Relaxed structures: Pnma PrScO3(100) on Fm-3m CeO2(110)

1 cell of PrScO3(100) on 2 of CeO2(110), with [001] along [001]; the film is strained by −3.3% and −4.6% in the plane and +3.5% along its normal. The learned potential PET-MAD placed the film on the substrate, for up to three pairs of terminations. DFT then relaxed up to 6 Å on each side of the interface, with the rest of the substrate held and the rest of the film rigid, and the same atoms of each slab alone.

The interface (20 Ce, 82 O, 14 Pr and 14 Sc atoms), relaxed in r2SCAN+rVV10:
130
Lattice="0 5.4222 0 -7.6681 0 0 0 0 53.76" pbc="T T F"
O -3.834 1.415 7.278
O 0 1.415 7.278
O -3.843 3.987 7.282
O -0.008 3.987 7.282
Ce -5.75 2.706 7.406
Ce -1.916 2.706 7.406
Ce -3.833 5.419 9.042
Ce 0.001 5.419 9.042
O -5.748 1.36 9.153
O -1.915 1.36 9.153
O -5.751 4.057 9.154
O -1.917 4.057 9.154
O -3.833 1.354 11.07
O 0.001 1.354 11.07
Ce -5.751 2.711 11.114
Ce -1.917 2.711 11.114
O -3.835 4.06 11.068
O -0.001 4.06 11.068
Ce -3.834 0 12.978
Ce 0 0 12.978
O -5.751 1.355 12.978
O -1.917 1.355 12.978
O -5.751 4.067 12.978
O -1.917 4.067 12.978
O -3.834 1.355 14.895
O 0 1.355 14.895
Ce -5.751 2.711 14.895
Ce -1.917 2.711 14.895
O -3.834 4.067 14.895
O 0 4.067 14.895
Ce -3.834 0 16.812
Ce 0 0 16.812
O -5.751 1.355 16.812
O -1.917 1.355 16.812
O -5.751 4.067 16.812
O -1.917 4.067 16.812
O -3.834 1.355 18.729
O 0 1.355 18.729
Ce -5.751 2.711 18.729
Ce -1.917 2.711 18.729
O -3.834 4.067 18.729
O 0 4.067 18.729
Ce -3.84 0.013 20.641
Ce -0.001 0.02 20.649
O -5.745 1.339 20.642
O -1.908 1.371 20.61
O -5.745 4.045 20.603
O -1.936 4.105 20.713
O -7.653 1.415 22.507
O -3.802 1.442 22.49
Ce -5.767 2.667 22.52
Ce -1.887 2.812 22.618
O -7.512 4.115 22.621
O -4.066 4.145 22.704
O -1.95 4.315 24.302
Ce -3.655 0.255 24.416
O -1.905 1.517 24.357
Ce -0.064 0.094 24.509
O -5.672 1.342 24.502
O -6.758 4.016 25.761
O -3.628 0.95 26.546
O -0.189 1.021 26.567
Pr -5.762 2.046 26.985
O -1.9 4.151 27.37
Sc -7.612 4.695 27.649
Sc -3.732 4.781 27.89
Pr -1.867 1.95 27.954
O -5.688 5.317 28
O -4.218 3 28.745
O -7.22 2.992 28.758
O -3.366 0.319 29.543
O -0.357 0.29 29.482
O -1.88 2.58 30.337
Pr -5.761 4.633 30.276
Sc -7.628 1.991 30.587
Sc -3.802 2.03 30.626
O -5.711 1.448 30.9
Pr -1.855 4.793 31.093
O -7.268 3.647 31.841
O -4.186 3.67 31.834
O -0.342 0.95 32.456
O -3.407 0.968 32.459
Pr -5.713 2.087 33.258
O -1.892 4.168 33.415
Sc -7.633 4.719 33.652
Sc -3.8 4.719 33.652
O -5.708 5.266 33.891
Pr -1.885 1.927 34.042
O -4.186 3.044 34.837
O -7.253 3.063 34.839
O -0.356 0.334 35.469
O -3.422 0.352 35.467
Pr -5.718 4.636 36.268
O -1.873 2.555 36.416
Sc -7.632 2.007 36.654
Sc -3.799 2.007 36.656
O -5.726 1.456 36.893
Pr -1.879 4.799 37.048
O -7.241 3.68 37.848
O -4.178 3.661 37.851
O -0.342 0.95 38.467
O -3.407 0.968 38.469
Pr -5.713 2.087 39.269
O -1.892 4.168 39.425
Sc -7.633 4.719 39.662
Sc -3.8 4.719 39.663
O -5.708 5.266 39.901
Pr -1.885 1.927 40.052
O -4.186 3.044 40.848
O -7.253 3.063 40.85
O -0.356 0.334 41.48
O -3.422 0.352 41.478
Pr -5.722 4.638 42.296
O -1.888 2.563 42.447
Sc -7.642 1.995 42.685
Sc -3.804 1.996 42.688
O -5.724 1.466 42.902
Pr -1.89 4.837 43.044
O -7.321 3.676 43.874
O -4.121 3.678 43.877
O -3.416 0.874 44.423
O -0.361 0.874 44.421
Pr -5.724 1.975 45.374
Sc -7.585 4.561 45.68
Sc -3.862 4.562 45.685
Pr -1.891 1.837 46.11
O -5.724 5.199 46.075
O -1.889 4.787 46.18
O -7.535 2.773 46.568
O -3.917 2.775 46.572

The strained slab of Pnma PrScO3(100) alone (42 O, 14 Pr and 14 Sc atoms), relaxed in r2SCAN+rVV10:
70
Lattice="0 5.4222 0 -7.6681 0 0 0 0 33.6" pbc="T T F"
O -3.716 1.331 6.924
O -0.111 1.331 6.924
O -5.747 4.733 7.33
Pr -5.747 2.296 7.386
O -1.913 4.306 7.395
Sc -3.759 4.968 7.774
Sc -0.068 4.968 7.774
Pr -1.913 2.135 8.15
O -7.271 3.235 9.054
O -4.223 3.237 9.053
O -3.498 0.427 9.6
O -0.328 0.426 9.599
Pr -5.749 4.679 10.387
O -1.912 2.653 10.568
Sc -7.655 2.111 10.78
Sc -3.839 2.114 10.779
O -5.746 1.521 11.009
Pr -1.914 4.905 11.196
O -7.254 3.756 11.997
O -4.244 3.763 11.993
O -0.375 1.036 12.596
O -3.44 1.054 12.599
Pr -5.746 2.173 13.398
O -1.925 4.254 13.554
Sc -7.666 4.805 13.791
Sc -3.832 4.805 13.792
O -5.741 5.353 14.03
Pr -1.918 2.013 14.181
O -7.286 3.149 14.979
O -4.219 3.13 14.977
O -3.455 0.438 15.607
O -0.389 0.42 15.609
Pr -5.751 4.722 16.407
O -1.906 2.641 16.556
Sc -7.665 2.093 16.793
Sc -3.832 2.093 16.795
O -5.758 1.542 17.032
Pr -1.911 4.885 17.188
O -4.211 3.747 17.991
O -7.274 3.766 17.988
O -0.375 1.036 18.606
O -3.44 1.054 18.609
Pr -5.746 2.173 19.408
O -1.925 4.254 19.565
Sc -7.666 4.805 19.802
Sc -3.832 4.805 19.802
O -5.741 5.353 20.041
Pr -1.918 2.013 20.192
O -7.286 3.149 20.989
O -4.219 3.13 20.987
O -3.455 0.438 21.617
O -0.389 0.42 21.619
Pr -5.754 4.724 22.436
O -1.921 2.649 22.587
Sc -3.837 2.082 22.828
Sc -0.006 2.081 22.825
O -5.756 1.552 23.041
Pr -1.923 4.923 23.183
O -7.354 3.762 24.014
O -4.154 3.764 24.016
O -3.448 0.96 24.563
O -0.394 0.96 24.56
Pr -5.757 2.061 25.514
Sc -7.618 4.647 25.82
Sc -3.895 4.648 25.824
Pr -1.924 1.922 26.25
O -5.757 5.285 26.214
O -1.922 4.873 26.319
O -7.568 2.859 26.708
O -3.949 2.861 26.712
